Relaxed point defects in Pt3Si4 (C2/m)

Each is one defect in a periodic cell, named by the atoms that it adds and removes. Nearby atoms may have rearranged, and its site needn't be the most stable one. Unless it was free, the lattice is the bulk crystal's, which may come from another functional.

One Pt vacancy (Pt23Si32), relaxed in r2SCAN:
55
Lattice="4.6555 0 8.7055 -6.7101 -7.6754 -0.0246 13.4203 0 0.0493" pbc="T T T"
Pt -3.474 -5.786 0.033
Pt 6.71 -3.963 0.025
Pt 0 -3.713 0
Pt 6.71 0 0.025
Pt 3.236 -1.889 0.058
Si -1.117 -5.722 1.117
Si 5.593 -1.953 1.142
Si 2.262 -3.879 1.174
Si 8.972 -3.796 1.199
Si 8.983 0 1.241
Si 5.638 -5.799 1.299
Si 12.348 -1.877 1.324
Si 2.261 0 1.32
Pt 13.494 0 2.468
Pt -3.119 -5.866 2.73
Pt 3.451 -5.688 2.664
Pt 0.157 -3.89 2.686
Pt 6.867 -3.786 2.71
Pt 10.161 -1.988 2.688
Pt 3.591 -1.81 2.755
Pt 6.887 0 2.754
Si 7.967 -5.779 3.534
Si 1.257 -1.896 3.51
Si 11.259 0 3.516
Si 1.242 -5.767 3.631
Si 11.32 -3.864 3.614
Si 4.609 -3.812 3.59
Si 7.953 -1.909 3.656
Si 4.688 0 3.805
Si 13.388 0 4.95
Si 3.413 -5.767 5.074
Si 6.756 -3.864 5.141
Si 0.046 -3.812 5.116
Si 10.123 -1.909 5.099
Si 10.108 -5.779 5.22
Si 3.398 -1.896 5.196
Si 6.816 0 5.239
Pt 7.775 -5.866 5.975
Pt 1.204 -5.688 6.042
Pt 4.498 -3.89 6.02
Pt 11.208 -3.786 6.045
Pt 14.485 -1.81 6
Pt 11.189 0 6.001
Pt 7.914 -1.988 6.067
Pt 4.581 0 6.287
Si -0.982 -5.799 7.406
Si 5.728 -1.877 7.431
Si 15.815 0 7.434
Si 2.394 -3.879 7.531
Si 9.093 0 7.514
Si 5.772 -5.722 7.588
Si 9.104 -3.796 7.556
Si 12.483 -1.953 7.613
Pt 8.129 -5.786 8.673
Pt 14.839 -1.889 8.697

One Si vacancy (Pt24Si31), relaxed in r2SCAN:
55
Lattice="4.6555 0 8.7055 -6.7101 -7.6754 -0.0246 13.4203 0 0.0493" pbc="T T T"
Pt 3.216 -5.565 0.027
Pt -0.175 -3.963 0.023
Pt 6.535 -3.712 0.047
Pt 6.624 0 0.04
Pt 9.926 -2.111 0.051
Si 2.166 -3.624 1.032
Si 5.542 -5.706 1.134
Si 8.876 -4.051 1.057
Si -1.21 -5.829 1.178
Si 12.252 -1.97 1.158
Si 5.5 -1.846 1.202
Si 8.998 0 1.218
Si 2.264 0 1.597
Pt 13.464 0 2.529
Pt 3.577 -5.897 2.726
Pt -3.259 -5.7 2.669
Pt 6.967 -3.963 2.746
Pt 0.257 -3.713 2.721
Pt 3.452 -1.975 2.693
Pt 6.835 0 2.702
Pt 10.287 -1.778 2.751
Si 1.298 -5.733 3.569
Si 4.672 -3.862 3.577
Si 11.382 -3.814 3.602
Si 8.008 -1.943 3.593
Si 1.179 -1.7 3.641
Si 4.609 0 3.568
Si 7.889 -5.975 3.666
Si 11.477 0 3.774
Si 3.628 -5.723 5.138
Si 3.415 -1.869 5.143
Si 6.998 0 5.132
Si 10.125 -5.806 5.168
Si 6.959 -3.979 5.188
Si 0.249 -3.696 5.164
Si 10.338 -1.952 5.162
Pt 4.753 0 5.93
Pt 7.857 -6.097 5.987
Pt 1.427 -5.648 6.01
Pt 11.415 -3.947 6.042
Pt 4.705 -3.729 6.018
Pt 8.137 -2.028 6.035
Pt 14.567 -1.578 6.011
Pt 11.454 0 6.099
Si 9.191 0 7.316
Si 5.747 -5.733 7.355
Si 12.457 -1.943 7.379
Si 12.303 -5.781 7.575
Si 5.593 -1.894 7.551
Si 2.258 -4.045 7.729
Si 15.539 0 7.689
Si 8.968 -3.631 7.754
Pt 17.725 0 8.609
Pt 1.055 -6.084 8.666
Pt 7.765 -1.591 8.691

Ga in place of one Pt atom (GaPt23Si32), relaxed in r2SCAN:
56
Lattice="4.6555 0 8.7055 -6.7101 -7.6754 -0.0246 13.4203 0 0.0493" pbc="T T T"
Pt 0.005 -7.443 0.002
Ga 6.727 -7.396 0.024
Pt -3.426 -5.566 0.043
Pt -0.003 -3.657 0.002
Pt 6.709 -3.575 0.026
Pt 3.336 -1.717 0.015
Pt 10.088 -1.716 0.037
Si 2.249 -7.572 1.2
Si -1.122 -5.647 1.187
Si 2.279 -3.764 1.202
Si 8.944 -3.711 1.235
Si 5.598 -1.779 1.204
Si 5.56 -5.56 1.299
Si -4.303 -7.63 1.372
Si 12.286 -1.965 1.373
Pt 13.538 -0.077 2.526
Pt -3.103 -5.912 2.73
Pt 3.464 -5.834 2.671
Pt 0.18 -3.937 2.678
Pt 6.882 -3.947 2.698
Pt 10.214 -2.085 2.722
Pt 3.547 -1.952 2.73
Pt 6.883 -0.126 2.732
Si 1.252 -1.963 3.535
Si 7.991 -5.865 3.558
Si 1.243 -5.848 3.615
Si 4.6 -3.91 3.595
Si 7.971 -2.02 3.628
Si 11.285 -0.089 3.568
Si 11.354 -3.939 3.651
Si 4.677 -0.091 3.733
Si 13.406 -0.091 5.027
Si 3.422 -5.846 5.095
Si 0.069 -3.911 5.109
Si 6.736 -3.94 5.102
Si 10.114 -2.022 5.129
Si 10.094 -5.863 5.2
Si 3.41 -1.968 5.172
Si 6.797 -0.09 5.194
Pt 7.766 -5.913 5.979
Pt 1.201 -5.834 6.038
Pt 4.494 -3.937 6.028
Pt 7.871 -2.087 6.036
Pt 14.538 -1.955 6.029
Pt 11.197 -0.127 6.027
Pt 11.21 -3.946 6.057
Pt 4.539 -0.08 6.228
Si 8.97 -7.628 7.343
Si 5.793 -1.968 7.381
Si 2.415 -7.571 7.513
Si 5.791 -5.644 7.533
Si 12.529 -5.552 7.465
Si 2.381 -3.764 7.498
Si 9.139 -3.714 7.518
Si 12.482 -1.78 7.553
Pt 8.093 -5.568 8.666

Ga in place of one Si atom (GaPt24Si31), relaxed in r2SCAN:
56
Lattice="4.6555 0 8.7055 -6.7101 -7.6754 -0.0246 13.4203 0 0.0493" pbc="T T T"
Pt 3.603 -5.734 0.019
Pt 0.255 -3.891 0.02
Pt 6.96 -3.789 0.043
Pt 10.315 -1.949 0.043
Pt 6.965 -0.001 0.028
Ga -4.379 -7.672 1.212
Si -1.007 -5.759 1.237
Si 5.728 -5.74 1.232
Si 2.376 -3.844 1.229
Si -0.98 -1.936 1.207
Si 9.102 0 1.217
Si 9.082 -3.827 1.259
Si 5.701 -1.913 1.26
Pt -0.05 -7.671 2.668
Pt 6.679 -7.673 2.709
Pt 3.318 -5.772 2.698
Pt -3.324 -5.687 2.68
Pt 6.7 -3.867 2.712
Pt -0.012 -3.802 2.688
Pt 3.389 -1.984 2.705
Pt 10.027 -1.893 2.721
Si -2.252 -7.671 3.557
Si 4.473 -7.671 3.62
Si 1.106 -5.754 3.591
Si 7.871 -5.773 3.609
Si 4.505 -3.884 3.631
Si 1.162 -1.897 3.585
Si 7.815 -1.914 3.615
Si 11.213 -3.785 3.654
Si 0.008 -7.672 5.097
Si 6.7 -7.671 5.13
Si 3.352 -5.748 5.131
Si 10.099 -5.736 5.145
Si 0.032 -3.818 5.113
Si 6.743 -3.849 5.137
Si 3.39 -1.928 5.121
Si 10.062 -1.918 5.154
Pt -2.231 -7.668 5.981
Pt 4.452 -7.671 6.044
Pt 1.11 -5.751 6.024
Pt 7.853 -5.775 6.044
Pt 7.82 -1.917 6.048
Pt 4.504 -3.837 6.053
Pt 11.213 -3.826 6.076
Pt 14.563 -1.89 6.069
Si 5.789 -5.775 7.427
Si 2.421 -3.829 7.382
Si 9.135 -3.844 7.418
Si 2.461 -7.672 7.547
Si -0.913 -5.756 7.513
Si 5.793 -1.921 7.531
Si 12.501 -1.9 7.456
Si 15.848 -0.001 7.509
Pt 1.542 -5.701 8.686
Pt 8.247 -1.967 8.71
Pt 4.737 -0.003 8.682

One interstitial H atom (HPt18Si24), relaxed in r2SCAN with the lattice free:
43
Lattice="6.7897 -4.0765 -0.0216 -2.0585 -3.9314 8.7202 -3.1125 -9.7009 0.1039" pbc="T T T"
Pt -0.105 -3.616 0.032
Pt 3.135 -1.925 -0.008
Pt 3.493 -9.617 0.08
Pt -0.082 -7.496 0.115
Si 5.623 -5.84 1.094
Si -1.041 -5.672 1.231
Si 2.46 -11.695 1.267
Si -0.963 -9.736 1.277
Si 2.398 -7.824 1.27
Si 2.274 -3.948 1.268
Pt 3.758 -10.08 2.736
Pt 0.367 -8.11 2.702
Pt 3.657 -6.127 2.678
Pt 0.266 -4.164 2.692
Pt 0.437 -11.894 2.761
Pt -3.003 -9.907 2.752
Si -1.843 -11.794 3.637
Si 4.799 -8.037 3.569
Si -1.888 -7.904 3.623
Si 1.391 -6.067 3.583
Si 1.535 -13.791 3.662
Si 1.524 -9.934 3.666
Si 3.801 -9.993 5.137
Si 0.36 -7.978 5.141
Si 3.687 -6.099 5.083
Si 0.297 -4.043 5.097
Si 0.384 -11.803 5.197
Si -3.029 -9.747 5.154
Pt 4.882 -8.016 6.005
Pt 1.48 -5.99 6.005
Pt 1.541 -13.766 6.09
Pt -1.907 -11.617 6.058
Pt 1.605 -9.865 6.069
Pt -1.855 -7.854 6.066
Si 2.502 -11.693 7.529
Si -4.178 -11.529 7.478
Si 2.388 -7.852 7.515
Si -1.013 -5.75 7.498
Si -0.559 -14.044 7.585
H -1.365 -12.654 7.56
Si -0.987 -9.625 7.618
Pt 1.174 -9.696 8.735
Pt 1.437 -17.417 8.778
